Relaxed structures from a DFT study of Mo((CH3)3CN)2(N(CH3)2)2 adsorbed on Mo(110) precovered with 4.6 H per nm²

They can include metastable forms and reference structures, such as a clean host or a free molecule. Learned potentials proposed many of the starting structures, and made any amorphous part.

A slab (C12H38Mo101N4), relaxed in rev-vdW-DF2 with the first 50 atoms held:
155
Lattice="13.6343 0 0 -4.5448 12.8545 0 0 0 25" pbc="T T F"
Mo 0 0 6
Mo 2.727 0 6
Mo 5.454 0 6
Mo 8.181 0 6
Mo 10.907 0 6
Mo -0.909 2.571 6
Mo 1.818 2.571 6
Mo 4.545 2.571 6
Mo 7.272 2.571 6
Mo 9.998 2.571 6
Mo -1.818 5.142 6
Mo 0.909 5.142 6
Mo 3.636 5.142 6
Mo 6.363 5.142 6
Mo 9.089 5.142 6
Mo -2.727 7.713 6
Mo 0 7.713 6
Mo 2.727 7.713 6
Mo 5.454 7.713 6
Mo 8.181 7.713 6
Mo -3.636 10.284 6
Mo -0.909 10.284 6
Mo 1.818 10.284 6
Mo 4.545 10.284 6
Mo 7.272 10.284 6
Mo 0.909 1.286 8.226
Mo 3.636 1.286 8.226
Mo 6.363 1.286 8.226
Mo 9.089 1.286 8.226
Mo 11.816 1.286 8.226
Mo 0 3.856 8.226
Mo 2.727 3.856 8.226
Mo 5.454 3.856 8.226
Mo 8.181 3.856 8.226
Mo 10.907 3.856 8.226
Mo -0.909 6.427 8.226
Mo 1.818 6.427 8.226
Mo 4.545 6.427 8.226
Mo 7.272 6.427 8.226
Mo 9.999 6.427 8.226
Mo -1.818 8.998 8.226
Mo 0.909 8.998 8.226
Mo 3.636 8.998 8.226
Mo 6.363 8.998 8.226
Mo 9.089 8.998 8.226
Mo -2.727 11.569 8.226
Mo 0 11.569 8.226
Mo 2.727 11.569 8.226
Mo 5.454 11.569 8.226
Mo 8.181 11.569 8.226
Mo 8.181 -0.001 10.433
Mo -0.891 2.56 10.437
Mo 1.833 2.554 10.449
Mo 10.024 2.594 10.426
Mo 9.086 5.16 10.448
Mo 2.739 7.699 10.442
Mo 8.174 7.718 10.444
Mo -0.929 10.283 10.45
Mo 1.802 10.254 10.424
Mo 9.99 10.289 10.444
Mo 2.746 0.003 10.456
Mo 10.884 0.031 10.464
Mo 4.592 2.538 10.48
Mo 7.308 2.561 10.462
Mo 0.916 5.137 10.462
Mo 3.652 5.135 10.456
Mo 6.369 5.126 10.455
Mo -1.807 5.15 10.455
Mo -0.004 7.702 10.457
Mo 5.458 7.724 10.46
Mo 10.894 7.723 10.462
Mo 4.507 10.293 10.463
Mo 7.225 10.315 10.492
Mo 0.93 12.824 10.466
Mo 9.078 12.852 10.463
Mo 10.977 3.903 12.502
Mo 0.891 8.922 12.506
Mo 0.917 1.302 12.595
Mo 3.655 1.276 12.633
Mo 11.871 1.28 12.596
Mo 0.07 3.841 12.604
Mo 2.78 3.823 12.606
Mo 5.507 3.829 12.621
Mo 8.195 3.882 12.581
Mo 1.838 6.37 12.631
Mo 4.553 6.407 12.625
Mo 7.298 6.434 12.638
Mo 9.999 6.454 12.603
Mo 3.651 8.948 12.582
Mo -1.84 8.994 12.604
Mo 6.332 9.009 12.604
Mo 9.114 8.982 12.632
Mo -2.729 11.549 12.638
Mo -0.025 11.561 12.577
Mo 8.154 11.591 12.607
Mo 9.139 1.338 12.666
Mo -0.899 6.422 12.696
Mo 2.687 11.505 12.667
Mo 6.416 1.249 12.95
Mo 5.41 11.591 12.983
H 2.184 0.363 13.714
H 5.868 5.532 13.722
H 11.269 5.538 13.737
H -0.553 8.097 13.737
H 7.641 8.094 13.713
H 9.455 10.665 13.715
H 0.38 5.502 13.768
H 3.129 5.504 13.75
Mo 8.169 0.006 14.762
H 11.333 0.824 14.849
N 9.444 1.787 14.806
H 7.915 3.254 14.844
N 2.357 11.074 14.806
H 0.47 12.038 14.832
N 6.487 1.199 14.928
H 11.389 2.64 14.931
H 3.881 9.599 14.863
H 9.605 3.9 15.004
H 2.186 8.957 14.962
H 0.412 10.23 14.995
N 5.303 11.666 14.951
H 3.783 1.595 15.2
H 5.264 3.63 15.194
C 10.834 1.73 15.251
C 8.92 3.07 15.273
H 6.451 9.236 15.312
C 2.866 9.784 15.267
C 0.971 11.15 15.266
H 7.977 11.378 15.309
C 4.283 1.273 16.134
C 5.759 1.716 16.119
C 5.706 3.257 16.139
C 6.031 9.643 16.248
C 5.985 11.183 16.184
C 7.456 11.643 16.245
H 4.145 0.195 16.257
H 6.68 3.733 16.285
H 10.922 1.682 16.356
H 8.806 3.098 16.376
H 5.052 9.186 16.421
H 2.943 9.735 16.372
H 0.899 11.25 16.369
H 7.567 12.718 16.417
H 3.757 1.772 16.962
H 5.044 3.593 16.952
H 6.694 9.328 17.068
H 7.971 11.121 17.066
H 6.464 0.105 17.419
C 6.468 1.206 17.385
H 7.514 1.552 17.413
H 4.179 11.375 17.405
C 5.223 11.728 17.404
H 5.221 12.831 17.404
H 5.968 1.572 18.295
H 5.69 11.395 18.344

A slab (C12H38Mo101N4), relaxed in rev-vdW-DF2 with the first 50 atoms held:
155
Lattice="13.6343 0 0 -4.5448 12.8545 0 0 0 25" pbc="T T F"
Mo 0 0 6
Mo 2.727 0 6
Mo 5.454 0 6
Mo 8.181 0 6
Mo 10.907 0 6
Mo -0.909 2.571 6
Mo 1.818 2.571 6
Mo 4.545 2.571 6
Mo 7.272 2.571 6
Mo 9.998 2.571 6
Mo -1.818 5.142 6
Mo 0.909 5.142 6
Mo 3.636 5.142 6
Mo 6.363 5.142 6
Mo 9.089 5.142 6
Mo -2.727 7.713 6
Mo 0 7.713 6
Mo 2.727 7.713 6
Mo 5.454 7.713 6
Mo 8.181 7.713 6
Mo -3.636 10.284 6
Mo -0.909 10.284 6
Mo 1.818 10.284 6
Mo 4.545 10.284 6
Mo 7.272 10.284 6
Mo 0.909 1.286 8.226
Mo 3.636 1.286 8.226
Mo 6.363 1.286 8.226
Mo 9.089 1.286 8.226
Mo 11.816 1.286 8.226
Mo 0 3.856 8.226
Mo 2.727 3.856 8.226
Mo 5.454 3.856 8.226
Mo 8.181 3.856 8.226
Mo 10.907 3.856 8.226
Mo -0.909 6.427 8.226
Mo 1.818 6.427 8.226
Mo 4.545 6.427 8.226
Mo 7.272 6.427 8.226
Mo 9.999 6.427 8.226
Mo -1.818 8.998 8.226
Mo 0.909 8.998 8.226
Mo 3.636 8.998 8.226
Mo 6.363 8.998 8.226
Mo 9.089 8.998 8.226
Mo -2.727 11.569 8.226
Mo 0 11.569 8.226
Mo 2.727 11.569 8.226
Mo 5.454 11.569 8.226
Mo 8.181 11.569 8.226
Mo 8.182 0 10.435
Mo -0.893 2.564 10.441
Mo 10.018 2.592 10.422
Mo -1.803 5.147 10.45
Mo -0.001 7.704 10.449
Mo 2.736 7.699 10.442
Mo 8.175 7.718 10.444
Mo 1.803 10.257 10.422
Mo 9.992 10.288 10.441
Mo 2.749 0 10.45
Mo 10.878 0.029 10.459
Mo 4.589 2.538 10.479
Mo 1.833 2.552 10.452
Mo 7.306 2.561 10.463
Mo 0.913 5.144 10.452
Mo 3.648 5.133 10.456
Mo 6.367 5.127 10.456
Mo 9.087 5.159 10.45
Mo 5.459 7.725 10.46
Mo 10.895 7.722 10.465
Mo -0.927 10.282 10.453
Mo 4.507 10.294 10.464
Mo 7.225 10.319 10.494
Mo 0.93 12.824 10.466
Mo 9.084 12.85 10.463
Mo 10.96 3.914 12.507
Mo 0.896 8.91 12.512
Mo 0.935 1.287 12.603
Mo 3.651 1.282 12.628
Mo 11.856 1.286 12.599
Mo 2.757 3.836 12.606
Mo 5.5 3.831 12.616
Mo 0.038 3.853 12.622
Mo 8.191 3.885 12.585
Mo 1.817 6.38 12.595
Mo 4.546 6.414 12.628
Mo 7.294 6.438 12.638
Mo 9.996 6.457 12.607
Mo -1.839 8.99 12.602
Mo 3.657 8.955 12.587
Mo 6.329 9.012 12.605
Mo 9.112 8.979 12.631
Mo -2.735 11.547 12.639
Mo -0.022 11.552 12.576
Mo 8.16 11.585 12.605
Mo 9.143 1.349 12.673
Mo -0.889 6.399 12.668
Mo 2.688 11.503 12.664
Mo 6.409 1.248 12.943
Mo 5.419 11.613 12.982
H 2.192 0.346 13.72
H -0.29 2.21 13.74
H 3.105 5.512 13.734
H 5.86 5.539 13.721
H 11.276 5.527 13.738
H -0.534 8.079 13.726
H 7.635 8.096 13.714
H 9.456 10.662 13.718
Mo 8.157 0.014 14.761
N 9.393 1.818 14.82
H 7.833 3.251 14.817
N 2.364 11.07 14.805
H 0.47 12.018 14.834
H 11.306 0.908 14.909
N 6.463 1.192 14.921
H 3.903 9.611 14.858
H 9.512 3.935 14.976
H 2.213 8.951 14.95
H 0.427 10.21 14.997
N 5.304 11.69 14.951
H 11.305 2.714 15.054
H 3.753 1.535 15.196
H 5.193 3.602 15.175
C 10.765 1.782 15.32
C 8.839 3.097 15.257
H 6.509 9.281 15.298
C 2.885 9.783 15.26
C 0.978 11.134 15.267
H 7.979 11.457 15.303
C 4.26 1.235 16.133
C 5.729 1.705 16.11
C 5.644 3.246 16.122
C 6.068 9.671 16.231
C 5.993 11.21 16.18
C 7.456 11.697 16.245
H 4.141 0.156 16.269
H 6.607 3.744 16.265
H 10.801 1.699 16.426
H 8.716 3.149 16.358
H 5.095 9.194 16.386
H 2.961 9.727 16.366
H 0.909 11.234 16.37
H 7.548 12.771 16.433
H 4.975 3.572 16.933
H 3.726 1.736 16.955
H 6.725 9.361 17.058
H 7.983 11.172 17.055
H 6.469 0.114 17.415
C 6.449 1.215 17.378
H 7.487 1.583 17.405
H 4.187 11.35 17.407
C 5.222 11.729 17.405
H 5.191 12.831 17.414
H 5.942 1.572 18.287
H 5.699 11.401 18.342

A slab (C12H38Mo101N4), relaxed in rev-vdW-DF2 with the first 50 atoms held:
155
Lattice="13.6343 0 0 -4.5448 12.8545 0 0 0 25" pbc="T T F"
Mo 0 0 6
Mo 2.727 0 6
Mo 5.454 0 6
Mo 8.181 0 6
Mo 10.907 0 6
Mo -0.909 2.571 6
Mo 1.818 2.571 6
Mo 4.545 2.571 6
Mo 7.272 2.571 6
Mo 9.998 2.571 6
Mo -1.818 5.142 6
Mo 0.909 5.142 6
Mo 3.636 5.142 6
Mo 6.363 5.142 6
Mo 9.089 5.142 6
Mo -2.727 7.713 6
Mo 0 7.713 6
Mo 2.727 7.713 6
Mo 5.454 7.713 6
Mo 8.181 7.713 6
Mo -3.636 10.284 6
Mo -0.909 10.284 6
Mo 1.818 10.284 6
Mo 4.545 10.284 6
Mo 7.272 10.284 6
Mo 0.909 1.286 8.226
Mo 3.636 1.286 8.226
Mo 6.363 1.286 8.226
Mo 9.089 1.286 8.226
Mo 11.816 1.286 8.226
Mo 0 3.856 8.226
Mo 2.727 3.856 8.226
Mo 5.454 3.856 8.226
Mo 8.181 3.856 8.226
Mo 10.907 3.856 8.226
Mo -0.909 6.427 8.226
Mo 1.818 6.427 8.226
Mo 4.545 6.427 8.226
Mo 7.272 6.427 8.226
Mo 9.999 6.427 8.226
Mo -1.818 8.998 8.226
Mo 0.909 8.998 8.226
Mo 3.636 8.998 8.226
Mo 6.363 8.998 8.226
Mo 9.089 8.998 8.226
Mo -2.727 11.569 8.226
Mo 0 11.569 8.226
Mo 2.727 11.569 8.226
Mo 5.454 11.569 8.226
Mo 8.181 11.569 8.226
Mo 8.181 -0.001 10.433
Mo -0.895 2.569 10.44
Mo 10.014 2.598 10.428
Mo 9.079 5.155 10.444
Mo 2.736 7.697 10.446
Mo 8.175 7.714 10.446
Mo -3.638 10.287 10.442
Mo -0.926 10.29 10.445
Mo 1.796 10.261 10.419
Mo 2.747 0 10.452
Mo 10.876 0.03 10.457
Mo 4.589 2.536 10.481
Mo 1.834 2.552 10.45
Mo 7.302 2.561 10.463
Mo 0.921 5.142 10.452
Mo 3.65 5.131 10.456
Mo 6.367 5.125 10.457
Mo -1.81 5.154 10.45
Mo -0.008 7.701 10.459
Mo 5.458 7.723 10.457
Mo 10.897 7.719 10.463
Mo 4.507 10.294 10.464
Mo 7.225 10.318 10.49
Mo 0.929 12.825 10.468
Mo 9.082 12.853 10.464
Mo 10.945 3.921 12.49
Mo 0.878 8.945 12.509
Mo 0.928 1.291 12.599
Mo 3.646 1.275 12.624
Mo 11.848 1.274 12.6
Mo 2.743 3.84 12.604
Mo 5.496 3.831 12.615
Mo 0.003 3.867 12.617
Mo 8.2 3.893 12.591
Mo 1.817 6.391 12.604
Mo 4.542 6.416 12.631
Mo 7.295 6.44 12.633
Mo 10.023 6.459 12.617
Mo -1.862 8.988 12.608
Mo 3.668 8.961 12.579
Mo 6.329 9.017 12.606
Mo 9.078 9.006 12.63
Mo -2.747 11.545 12.641
Mo -0.032 11.536 12.582
Mo 8.149 11.59 12.61
Mo 9.129 1.339 12.669
Mo -0.88 6.404 12.668
Mo 2.686 11.505 12.667
Mo 6.402 1.247 12.944
Mo 5.411 11.617 12.992
H 2.187 0.348 13.718
H -0.313 2.207 13.724
H 3.101 5.514 13.737
H 5.861 5.538 13.721
H 0.553 7.316 13.734
H 7.638 8.1 13.718
H 9.442 10.669 13.726
H -2.177 7.311 13.773
Mo 8.151 0.015 14.766
N 9.387 1.821 14.815
H 7.823 3.248 14.82
N 2.364 11.068 14.809
H 0.47 12.017 14.833
H 11.302 0.916 14.889
N 6.456 1.191 14.924
H 9.503 3.943 14.932
H 3.903 9.608 14.877
H 11.299 2.726 15.023
H 2.217 8.953 15.004
H 0.424 10.204 14.963
N 5.302 11.696 14.959
H 3.745 1.53 15.21
C 8.838 3.105 15.241
H 5.196 3.598 15.177
C 10.764 1.792 15.3
H 6.447 9.276 15.307
C 2.89 9.79 15.287
C 0.974 11.125 15.256
H 7.987 11.406 15.31
C 4.258 1.228 16.144
C 5.725 1.701 16.116
C 5.639 3.242 16.126
C 5.996 11.224 16.189
C 7.463 11.696 16.238
H 4.144 0.148 16.276
H 8.741 3.179 16.344
H 6.603 3.739 16.275
C 6.055 9.683 16.255
H 10.816 1.715 16.406
H 2.978 9.764 16.393
H 0.89 11.203 16.36
H 7.568 12.777 16.376
H 5.084 9.222 16.46
H 4.967 3.57 16.934
H 3.727 1.724 16.971
H 6.744 9.375 17.056
H 7.98 11.202 17.074
H 9.776 0.011 17.419
H 6.463 0.109 17.42
C 6.45 1.21 17.38
H 7.491 1.571 17.399
H 4.195 11.407 17.418
C 5.238 11.763 17.414
H 5.952 1.574 18.292
H 5.709 11.427 18.35
